Relaxed structures: I4/mmm TiH2(101) on R-3m CdCl2(0001)

12 cells of TiH2(101) on 8 of CdCl2(0001), with [010] along [10-10]; the film is strained by +4.1% and −2.5% in the plane and −0.8% along its normal. The learned potential PET-MAD placed the film on the substrate, for up to three pairs of terminations. DFT then relaxed up to 6 Å on each side of the interface, with the rest of the substrate held and the rest of the film rigid, and the same atoms of each slab alone.

The interface (32 Cd, 64 Cl, 96 H and 48 Ti atoms), relaxed in r2SCAN+rVV10:
240
Lattice="0 6.6513 0 -15.3605 0 0 0 0 46.08" pbc="T T F"
Cl -13.443 1.107 7.089
Cl -9.603 1.107 7.089
Cl -5.763 1.107 7.089
Cl -1.923 1.107 7.089
Cl -11.523 4.432 7.089
Cl -7.683 4.432 7.089
Cl -3.843 4.432 7.089
Cl -0.003 4.432 7.089
Cd -13.442 3.325 8.532
Cd -9.602 3.325 8.532
Cd -5.762 3.325 8.532
Cd -1.922 3.325 8.532
Cd -11.522 6.651 8.532
Cd -7.682 6.651 8.532
Cd -3.842 6.651 8.532
Cd -0.002 6.651 8.532
Cl -11.523 2.217 9.968
Cl -7.683 2.217 9.968
Cl -3.843 2.217 9.968
Cl -0.003 2.217 9.968
Cl -13.443 5.542 9.968
Cl -9.603 5.542 9.968
Cl -5.763 5.542 9.968
Cl -1.923 5.542 9.968
Cl -11.52 0 12.93
Cl -7.68 0 12.93
Cl -3.84 0 12.93
Cl 0 0 12.93
Cl -13.441 3.326 12.93
Cl -9.6 3.326 12.93
Cl -5.76 3.326 12.93
Cl -1.92 3.326 12.93
Cd -11.52 2.217 14.369
Cd -7.68 2.217 14.369
Cd -3.84 2.217 14.369
Cd 0 2.217 14.369
Cd -13.441 5.543 14.369
Cd -9.6 5.543 14.369
Cd -5.76 5.543 14.369
Cd -1.92 5.543 14.369
Cl -13.441 1.109 15.808
Cl -9.6 1.109 15.808
Cl -5.76 1.109 15.808
Cl -1.92 1.109 15.808
Cl -11.52 4.434 15.808
Cl -7.68 4.434 15.808
Cl -3.84 4.434 15.808
Cl 0 4.434 15.808
Cl -11.52 2.217 18.722
Cl -7.68 2.217 18.722
Cl -3.84 2.217 18.722
Cl 0 2.217 18.722
Cl -13.441 5.543 18.722
Cl -9.6 5.543 18.722
Cl -5.76 5.543 18.722
Cl -1.92 5.543 18.722
Cd -13.441 1.109 20.161
Cd -9.6 1.109 20.161
Cd -5.76 1.109 20.161
Cd -1.92 1.109 20.161
Cd -11.52 4.434 20.161
Cd -7.68 4.434 20.161
Cd -3.84 4.434 20.161
Cd 0 4.434 20.161
Cl -11.52 0 21.6
Cl -7.68 0 21.6
Cl -3.84 0 21.6
Cl 0 0 21.6
Cl -13.441 3.326 21.6
Cl -9.6 3.326 21.6
Cl -5.76 3.326 21.6
Cl -1.92 3.326 21.6
Cl -5.791 1.124 24.448
Cl -13.442 1.113 24.458
Cl -9.611 1.112 24.49
Cl -1.922 1.154 24.47
Cl -3.829 4.433 24.476
Cl -0.04 4.447 24.48
Cl -11.522 4.466 24.452
Cl -7.697 4.462 24.463
Cd -3.852 0.022 25.843
Cd -13.45 3.344 25.845
Cd -11.535 0.015 25.914
Cd -7.69 0.015 25.913
Cd -0.011 0.022 25.886
Cd -9.612 3.345 25.883
Cd -5.775 3.342 25.871
Cd -1.932 3.343 25.959
Cl -15.336 2.227 27.342
Cl -7.682 2.249 27.334
Cl -3.884 2.198 27.333
Cl -11.548 2.267 27.32
Cl -13.459 5.538 27.321
Cl -5.75 5.568 27.312
Cl -1.945 5.608 27.343
Cl -9.617 5.532 27.357
H -11.354 1.418 30.021
H -6.234 1.436 29.97
H -1.141 1.449 29.988
H -13.912 3.126 29.967
H -8.817 3.114 29.984
H -3.671 3.145 30.017
H -1.106 4.74 29.999
H -11.372 4.776 29.964
H -6.25 4.76 30.016
H -3.689 6.437 29.963
H -13.928 6.454 30.011
H -8.783 6.473 29.996
Ti -14.743 1.452 30.774
Ti -9.621 1.451 30.814
Ti -4.488 1.46 30.772
Ti -12.168 3.102 30.777
Ti -7.062 3.11 30.779
Ti -1.94 3.111 30.82
Ti -14.732 4.78 30.798
Ti -9.613 4.786 30.758
Ti -4.506 4.775 30.803
Ti -12.185 6.439 30.805
Ti -7.051 6.433 30.802
Ti -1.932 6.427 30.763
H -7.819 1.449 31.358
H -2.7 1.438 31.354
H -12.95 1.452 31.356
H -10.379 3.123 31.352
H -5.268 3.11 31.355
H -0.137 3.112 31.357
H -12.937 4.767 31.355
H -7.827 4.772 31.354
H -2.706 4.778 31.359
H -10.384 6.434 31.358
H -5.255 6.447 31.356
H -0.145 6.441 31.353
H -4.38 1.448 32.638
H -14.621 1.45 32.64
H -12.06 3.113 32.64
H -6.941 3.11 32.643
H -9.501 4.776 32.632
H -1.821 6.436 32.634
H -9.499 1.45 32.662
H -1.819 3.111 32.664
H -14.619 4.773 32.652
H -4.38 4.776 32.656
H -12.06 6.436 32.657
H -6.939 6.439 32.654
Ti -2.593 1.446 33.296
Ti -12.833 1.45 33.298
Ti -7.712 1.451 33.302
Ti -10.272 3.115 33.296
Ti -5.152 3.11 33.297
Ti -0.03 3.109 33.302
Ti -12.833 4.774 33.3
Ti -7.713 4.774 33.295
Ti -2.592 4.777 33.302
Ti -10.271 6.435 33.3
Ti -5.152 6.438 33.3
Ti -0.032 6.438 33.295
H -11.039 1.449 33.907
H -5.917 1.449 33.905
H -0.799 1.447 33.905
H -13.597 3.111 33.905
H -8.479 3.114 33.905
H -3.359 3.111 33.907
H -11.038 4.774 33.904
H -5.919 4.774 33.907
H -0.797 4.775 33.906
H -13.6 6.438 33.906
H -8.477 6.437 33.907
H -3.358 6.438 33.904
H -12.661 1.449 35.19
H -7.541 1.449 35.19
H -2.421 1.449 35.19
H -15.221 3.112 35.19
H -10.101 3.112 35.19
H -4.981 3.112 35.19
H -12.661 4.775 35.19
H -7.541 4.775 35.19
H -2.421 4.775 35.19
H -15.221 6.437 35.19
H -10.101 6.437 35.19
H -4.981 6.437 35.19
Ti -10.873 1.45 35.794
Ti -5.753 1.45 35.794
Ti -0.633 1.45 35.794
Ti -13.433 3.113 35.794
Ti -8.313 3.113 35.794
Ti -3.193 3.113 35.794
Ti -10.873 4.776 35.794
Ti -5.753 4.776 35.794
Ti -0.633 4.776 35.794
Ti -13.433 6.439 35.794
Ti -8.313 6.439 35.794
Ti -3.193 6.439 35.794
H -14.203 1.448 36.435
H -9.082 1.448 36.435
H -3.962 1.448 36.435
H -11.643 3.111 36.435
H -6.522 3.111 36.435
H -1.402 3.111 36.435
H -14.203 4.773 36.435
H -9.082 4.773 36.435
H -3.962 4.773 36.435
H -11.643 6.436 36.435
H -6.522 6.436 36.435
H -1.402 6.436 36.435
H -10.805 1.451 37.703
H -5.685 1.451 37.703
H -0.564 1.451 37.703
H -13.365 3.114 37.703
H -8.245 3.114 37.703
H -3.124 3.114 37.703
H -10.805 4.777 37.703
H -5.685 4.777 37.703
H -0.564 4.777 37.703
H -13.365 6.439 37.703
H -8.245 6.439 37.703
H -3.124 6.439 37.703
Ti -14.131 1.451 38.275
Ti -9.011 1.451 38.275
Ti -3.891 1.451 38.275
Ti -11.571 3.114 38.275
Ti -6.451 3.114 38.275
Ti -1.331 3.114 38.275
Ti -14.131 4.777 38.275
Ti -9.011 4.777 38.275
Ti -3.891 4.777 38.275
Ti -11.571 6.44 38.275
Ti -6.451 6.44 38.275
Ti -1.331 6.44 38.275
H -12.386 1.453 39.059
H -7.266 1.453 39.059
H -2.146 1.453 39.059
H -14.946 3.116 39.059
H -9.826 3.116 39.059
H -4.706 3.116 39.059
H -12.386 4.779 39.059
H -7.266 4.779 39.059
H -2.146 4.779 39.059
H -14.946 6.442 39.059
H -9.826 6.442 39.059
H -4.706 6.442 39.059

The strained slab of I4/mmm TiH2(101) alone (96 H and 48 Ti atoms), relaxed in r2SCAN+rVV10:
144
Lattice="0 6.6513 0 -15.3605 0 0 0 0 22.4" pbc="T T F"
H -11.396 1.452 6.583
H -6.276 1.451 6.583
H -1.156 1.452 6.583
H -13.956 3.114 6.583
H -8.836 3.114 6.583
H -3.716 3.114 6.583
H -11.396 4.777 6.583
H -6.276 4.777 6.583
H -1.156 4.777 6.583
H -13.956 6.44 6.583
H -8.836 6.44 6.583
H -3.716 6.44 6.583
Ti -14.774 1.452 7.423
Ti -9.654 1.452 7.423
Ti -4.534 1.451 7.423
Ti -12.214 3.114 7.423
Ti -7.094 3.114 7.423
Ti -1.974 3.114 7.423
Ti -14.774 4.777 7.423
Ti -9.654 4.777 7.423
Ti -4.534 4.777 7.423
Ti -12.214 6.44 7.423
Ti -7.094 6.44 7.423
Ti -1.973 6.44 7.423
H -12.981 1.451 7.988
H -7.86 1.451 7.988
H -2.74 1.451 7.988
H -10.42 3.114 7.988
H -5.3 3.114 7.988
H -0.18 3.114 7.988
H -12.981 4.777 7.988
H -7.86 4.777 7.988
H -2.74 4.777 7.988
H -10.42 6.44 7.988
H -5.3 6.44 7.988
H -0.18 6.44 7.988
H -14.668 1.451 9.282
H -9.548 1.451 9.282
H -4.428 1.451 9.282
H -12.108 3.114 9.282
H -6.988 3.114 9.282
H -1.868 3.114 9.283
H -14.668 4.777 9.282
H -9.548 4.777 9.282
H -4.428 4.777 9.282
H -12.108 6.439 9.282
H -6.988 6.44 9.282
H -1.868 6.44 9.282
Ti -12.883 1.451 9.94
Ti -7.763 1.451 9.94
Ti -2.642 1.451 9.94
Ti -10.323 3.114 9.94
Ti -5.203 3.114 9.94
Ti -0.082 3.114 9.94
Ti -12.883 4.777 9.94
Ti -7.763 4.777 9.94
Ti -2.642 4.777 9.94
Ti -10.323 6.44 9.94
Ti -5.203 6.44 9.94
Ti -0.082 6.44 9.94
H -11.092 1.451 10.551
H -5.972 1.451 10.551
H -0.852 1.451 10.551
H -13.653 3.114 10.551
H -8.532 3.114 10.551
H -3.412 3.114 10.551
H -11.092 4.777 10.551
H -5.972 4.777 10.551
H -0.852 4.777 10.551
H -13.653 6.439 10.551
H -8.532 6.439 10.551
H -3.412 6.439 10.551
H -12.733 1.45 11.836
H -7.613 1.45 11.836
H -2.493 1.45 11.836
H -15.293 3.112 11.836
H -10.173 3.112 11.836
H -5.053 3.112 11.836
H -12.733 4.775 11.836
H -7.613 4.775 11.836
H -2.493 4.775 11.836
H -15.293 6.438 11.836
H -10.173 6.438 11.836
H -5.053 6.438 11.836
Ti -10.945 1.451 12.439
Ti -5.825 1.451 12.439
Ti -0.705 1.451 12.439
Ti -13.506 3.114 12.439
Ti -8.385 3.114 12.439
Ti -3.265 3.114 12.439
Ti -10.945 4.777 12.439
Ti -5.825 4.777 12.439
Ti -0.705 4.777 12.439
Ti -13.506 6.44 12.439
Ti -8.385 6.44 12.439
Ti -3.265 6.44 12.439
H -14.275 1.449 13.081
H -9.155 1.449 13.081
H -4.035 1.449 13.081
H -11.715 3.111 13.081
H -6.595 3.111 13.081
H -1.474 3.111 13.081
H -14.275 4.774 13.081
H -9.155 4.774 13.081
H -4.035 4.774 13.081
H -11.715 6.437 13.081
H -6.595 6.437 13.081
H -1.474 6.437 13.081
H -10.877 1.452 14.349
H -5.757 1.452 14.349
H -0.637 1.452 14.349
H -13.437 3.115 14.349
H -8.317 3.115 14.349
H -3.197 3.115 14.349
H -10.877 4.777 14.349
H -5.757 4.777 14.349
H -0.637 4.777 14.349
H -13.437 6.44 14.349
H -8.317 6.44 14.349
H -3.197 6.44 14.349
Ti -14.204 1.452 14.92
Ti -9.083 1.452 14.92
Ti -3.963 1.452 14.92
Ti -11.643 3.115 14.92
Ti -6.523 3.115 14.92
Ti -1.403 3.115 14.92
Ti -14.204 4.778 14.92
Ti -9.083 4.778 14.92
Ti -3.963 4.778 14.92
Ti -11.643 6.441 14.92
Ti -6.523 6.441 14.92
Ti -1.403 6.441 14.92
H -12.459 1.454 15.704
H -7.338 1.454 15.704
H -2.218 1.454 15.704
H -15.019 3.117 15.704
H -9.899 3.117 15.704
H -4.778 3.117 15.704
H -12.459 4.78 15.704
H -7.338 4.78 15.704
H -2.218 4.78 15.704
H -15.019 6.442 15.704
H -9.899 6.442 15.704
H -4.778 6.442 15.704
